Relaxed structures: Nb2WS4Se2

In a sheet of Nb2WS4Se2, one Se atom in 8 was replaced by P or Sb. All runs used one cell of 36 atoms, in which the atoms and the in-plane lattice relaxed.

A sheet of Nb2WS4Se2, relaxed in r2SCAN:
36
Lattice="11.5693 0 0 -5.7847 10.0427 0 0 0 16.309" pbc="T T F"
Se -0.025 1.641 6.53
Se 5.76 1.641 6.53
Se 2.867 3.381 6.53
Se 8.652 3.381 6.53
Se -2.917 6.662 6.53
Se 2.867 6.662 6.53
Se -0.025 8.402 6.53
Se 5.76 8.402 6.53
S 2.924 0 6.706
S 8.709 0 6.706
S 0.032 5.021 6.706
S 5.816 5.021 6.706
W 4.791 0 8.231
W 10.575 0 8.231
Nb 1.936 1.66 8.241
Nb 7.72 1.66 8.241
Nb -0.957 3.362 8.241
Nb 4.828 3.362 8.241
W 1.898 5.021 8.231
W 7.683 5.021 8.231
Nb -0.957 6.681 8.241
Nb 4.828 6.681 8.241
Nb -3.849 8.383 8.241
Nb 1.936 8.383 8.241
S -0.03 1.629 9.732
S 5.755 1.629 9.732
S 2.862 3.393 9.732
S 8.647 3.393 9.732
S -2.922 6.65 9.732
S 2.862 6.65 9.732
S -0.03 8.414 9.732
S 5.755 8.414 9.732
S 2.935 0 9.784
S 8.72 0 9.784
S 0.043 5.021 9.784
S 5.827 5.021 9.784

A sheet of Nb2WS4Se2, relaxed in PBEsol:
36
Lattice="11.4174 0 0 -5.7087 9.9085 0 0 0 16.309" pbc="T T F"
Se -0.023 1.622 6.523
Se 5.686 1.622 6.523
Se 2.831 3.332 6.523
Se 8.54 3.332 6.523
Se -2.878 6.576 6.523
Se 2.831 6.576 6.523
Se -0.023 8.287 6.523
Se 5.686 8.287 6.523
S 2.883 0 6.701
S 8.591 0 6.701
S 0.028 4.954 6.701
S 5.737 4.954 6.701
W 4.73 0 8.232
W 10.439 0 8.232
Nb 1.909 1.638 8.242
Nb 7.617 1.638 8.242
Nb -0.946 3.316 8.242
Nb 4.763 3.316 8.242
W 1.876 4.954 8.232
W 7.584 4.954 8.232
Nb -0.946 6.592 8.242
Nb 4.763 6.592 8.242
Nb -3.8 8.27 8.242
Nb 1.909 8.27 8.242
S -0.028 1.61 9.738
S 5.681 1.61 9.738
S 2.826 3.344 9.738
S 8.535 3.344 9.738
S -2.882 6.564 9.738
S 2.826 6.564 9.738
S -0.028 8.298 9.738
S 5.681 8.298 9.738
S 2.894 0 9.787
S 8.603 0 9.787
S 0.04 4.954 9.787
S 5.748 4.954 9.787

P substituting for Se in a sheet of Nb2WS4Se2, 1 in 8, relaxed in r2SCAN:
36
Lattice="11.5625 -0.0003 0 -5.7815 10.0311 0 0 0 16.309" pbc="T T F"
Se 5.762 1.626 6.541
Se 2.854 3.364 6.536
Se 8.664 3.376 6.535
Se -2.926 6.656 6.54
Se 2.864 6.652 6.538
Se -0.024 8.381 6.474
Se 5.754 8.41 6.534
P -0.029 1.637 6.613
S 5.807 5.011 6.642
S 2.92 0.018 6.721
S 8.721 -0.001 6.717
S 0.023 5.001 6.714
W 10.638 0.124 8.226
Nb 7.738 1.665 8.247
Nb 4.844 3.404 8.22
W 1.882 4.988 8.231
W 7.624 4.999 8.212
Nb 4.856 6.629 8.219
Nb -0.922 6.713 8.23
Nb -3.854 8.396 8.247
Nb 1.875 8.374 8.233
W -0.974 9.97 8.225
Nb 1.825 1.663 8.255
Nb -0.902 3.277 8.255
S 5.743 1.616 9.698
S 2.877 3.381 9.719
S 8.645 3.405 9.72
S -2.924 6.632 9.697
S 2.866 6.65 9.699
S 5.734 8.407 9.708
S 2.95 0.017 9.774
S 0.028 5.027 9.778
S 5.816 5.013 9.8
S -0.028 8.391 9.77
S 2.937 10.014 9.766
S -0.028 1.637 9.873

P substituting for Se in a sheet of Nb2WS4Se2, 1 in 8, relaxed in PBEsol:
36
Lattice="11.399 -0.0019 0 -5.7011 9.892 0 0 0 16.309" pbc="T T F"
Se 5.689 1.608 6.528
Se 2.809 3.31 6.522
Se 8.55 3.322 6.523
Se -2.886 6.573 6.528
Se 2.82 6.555 6.523
Se -0.027 8.266 6.483
Se 5.674 8.289 6.518
P -0.03 1.609 6.606
S 2.868 0.021 6.712
S 8.594 -0.001 6.705
S 0.019 4.928 6.706
S 5.724 4.938 6.652
W 10.477 0.101 8.231
Nb 7.639 1.638 8.246
Nb 4.763 3.333 8.221
W 1.855 4.909 8.232
W 7.539 4.927 8.212
Nb -0.927 6.604 8.231
Nb 4.773 6.556 8.219
Nb -3.813 8.287 8.246
Nb 1.873 8.255 8.232
W -0.972 9.854 8.225
Nb 1.823 1.641 8.265
Nb -0.898 3.25 8.261
S 5.675 1.601 9.707
S 2.838 3.33 9.738
S 8.531 3.353 9.734
S -2.886 6.552 9.704
S 2.822 6.551 9.707
S 5.651 8.284 9.722
S 2.902 0.018 9.787
S 5.735 4.942 9.788
S 0.024 4.958 9.79
S -0.029 8.277 9.756
S 2.892 9.874 9.777
S -0.027 1.614 9.866

Sb substituting for Se in a sheet of Nb2WS4Se2, 1 in 8, relaxed in r2SCAN:
36
Lattice="11.5338 0.0077 0 -5.7602 10.012 0 0 0 16.309" pbc="T T F"
Sb -0.057 1.586 6.08
Se 2.815 3.339 6.544
Se 8.68 3.35 6.532
Se 2.849 6.622 6.527
Se -0.025 8.372 6.506
Se 5.762 8.436 6.537
Se 5.767 1.628 6.551
Se -2.922 6.658 6.55
S 2.879 0.034 6.73
S 8.71 0.031 6.738
S 0.022 4.96 6.739
S 5.802 5.006 6.676
Nb 4.82 3.37 8.227
W 1.872 4.959 8.247
W 7.649 4.983 8.214
Nb -0.942 6.675 8.238
Nb 4.821 6.661 8.219
Nb 1.924 8.355 8.227
W -0.991 9.984 8.223
W 10.598 0.123 8.298
Nb 1.845 1.66 8.317
Nb 7.77 1.678 8.267
Nb -0.906 3.287 8.323
Nb -3.864 8.424 8.264
S 5.742 1.621 9.694
S -2.918 6.63 9.693
S 2.86 6.63 9.701
S -0.017 8.392 9.731
S 5.717 8.393 9.734
S 2.943 0.042 9.809
S 2.876 3.371 9.752
S 8.646 3.418 9.762
S 0.022 5.017 9.812
S 5.814 5.019 9.769
S 2.94 9.988 9.794
S -0.019 1.641 9.88

Sb substituting for Se in a sheet of Nb2WS4Se2, 1 in 8, relaxed in PBEsol:
36
Lattice="11.3619 0.0024 0 -5.6788 9.8619 0 0 0 16.309" pbc="T T F"
Sb -0.046 1.562 6.069
Se 5.686 1.608 6.534
Se 2.745 3.27 6.529
Se 8.56 3.282 6.521
Se 2.804 6.52 6.511
Se -2.88 6.568 6.534
Se -0.027 8.243 6.502
Se 5.68 8.334 6.516
S 2.826 0.029 6.728
S 8.594 0.042 6.727
S 0.017 4.87 6.73
S 5.709 4.928 6.671
Nb 4.731 3.303 8.222
W 1.846 4.886 8.244
W 7.546 4.909 8.209
Nb -0.94 6.56 8.235
Nb 4.748 6.575 8.211
Nb 1.904 8.232 8.219
W -0.978 9.847 8.22
W 10.434 0.104 8.32
Nb 1.823 1.62 8.339
Nb 7.648 1.646 8.267
Nb -0.898 3.237 8.336
Nb -3.819 8.289 8.266
S 5.655 1.606 9.704
S -2.874 6.533 9.702
S 2.821 6.534 9.702
S -0.016 8.26 9.724
S 2.901 0.029 9.823
S 2.828 3.318 9.765
S 8.513 3.361 9.772
S 0.023 4.939 9.819
S 5.717 4.94 9.758
S 5.629 8.257 9.76
S 2.886 9.838 9.808
S -0.02 1.616 9.91
